Relaxed surfaces of C3Hf2Zr2Bi2 (P-3m1)

Miller indices refer to the conventional cell with roughly a = 3.3 Å, c = 16.4 Å. A slab's termination, or an adsorbate's site, needn't be the most stable one. Unless it was free, the lattice is the bulk crystal's, which may come from another functional.

A (0001) slab (2 Bi, 3 C, 2 Hf and 2 Zr atoms), relaxed in RPBE:
9
Lattice="3.3283 0 0 -1.6641 2.8824 0 0 0 27.9126" pbc="T T F"
Bi 1.664 0.961 7.43
Zr 0 0 10.029
C 0 1.922 11.221
Hf 1.664 0.961 12.655
C 0 0 13.956
Hf 0 1.922 15.257
C 1.664 0.961 16.692
Zr 0 0 17.884
Bi 0 1.922 20.483

A (0001) slab with O added as an adsorbate (8 Bi, 12 C, 8 Hf, 1 O and 8 Zr atoms), relaxed in RPBE with the first 20 atoms held:
37
Lattice="6.6565 0 0 -3.3283 5.7647 0 0 0 27.9126" pbc="T T F"
Bi 1.664 0.961 6.18
Bi 4.992 0.961 6.18
Bi 0 3.843 6.18
Bi 3.328 3.843 6.18
Zr 0 0 8.779
Zr 3.328 0 8.779
Zr -1.664 2.882 8.779
Zr 1.664 2.882 8.779
C 0 1.922 9.971
C 3.328 1.922 9.971
C -1.664 4.804 9.971
C 1.664 4.804 9.971
Hf 1.664 0.961 11.405
Hf 4.992 0.961 11.405
Hf 0 3.843 11.405
Hf 3.328 3.843 11.405
C 0 0 12.706
C 3.328 0 12.706
C -1.664 2.882 12.706
C 1.664 2.882 12.706
Hf 0.005 1.919 14.01
Hf 3.323 1.919 14.011
Hf -1.664 4.81 14.011
Hf 1.664 4.804 14.026
C 4.992 0.955 15.442
C 0.005 3.846 15.442
C 3.323 3.846 15.442
C 1.664 0.961 15.46
Zr -1.664 2.883 16.578
Zr 0.005 0.003 16.659
Zr 3.324 0.003 16.66
Zr 1.664 2.877 16.659
Bi -0.038 1.944 19.343
Bi 3.368 1.944 19.347
Bi -1.663 4.763 19.343
Bi 1.666 4.803 19.277
O 1.666 0.967 20.482

A (0001) slab with O added as an adsorbate (8 Bi, 12 C, 8 Hf, 1 O and 8 Zr atoms), relaxed in RPBE with the first 20 atoms held:
37
Lattice="6.6565 0 0 -3.3283 5.7647 0 0 0 27.9126" pbc="T T F"
Bi 1.664 0.961 6.18
Bi 4.992 0.961 6.18
Bi 0 3.843 6.18
Bi 3.328 3.843 6.18
Zr 0 0 8.779
Zr 3.328 0 8.779
Zr -1.664 2.882 8.779
Zr 1.664 2.882 8.779
C 0 1.922 9.971
C 3.328 1.922 9.971
C -1.664 4.804 9.971
C 1.664 4.804 9.971
Hf 1.664 0.961 11.405
Hf 4.992 0.961 11.405
Hf 0 3.843 11.405
Hf 3.328 3.843 11.405
C 0 0 12.706
C 3.328 0 12.706
C -1.664 2.882 12.706
C 1.664 2.882 12.706
Hf 0 1.924 14.015
Hf 3.328 1.922 14.015
Hf -1.662 4.803 14.015
Hf 1.662 4.803 14.015
C 0 3.844 15.425
C 1.667 0.963 15.453
C 4.99 0.963 15.453
C 3.328 3.84 15.453
Zr 0 0.001 16.641
Zr -1.657 2.887 16.636
Zr 1.657 2.887 16.636
Zr 0 5.756 16.637
Bi 3.328 1.926 19.259
Bi 0 2.009 19.339
Bi -1.597 4.771 19.346
Bi 1.597 4.771 19.346
O 0 0.014 20.42
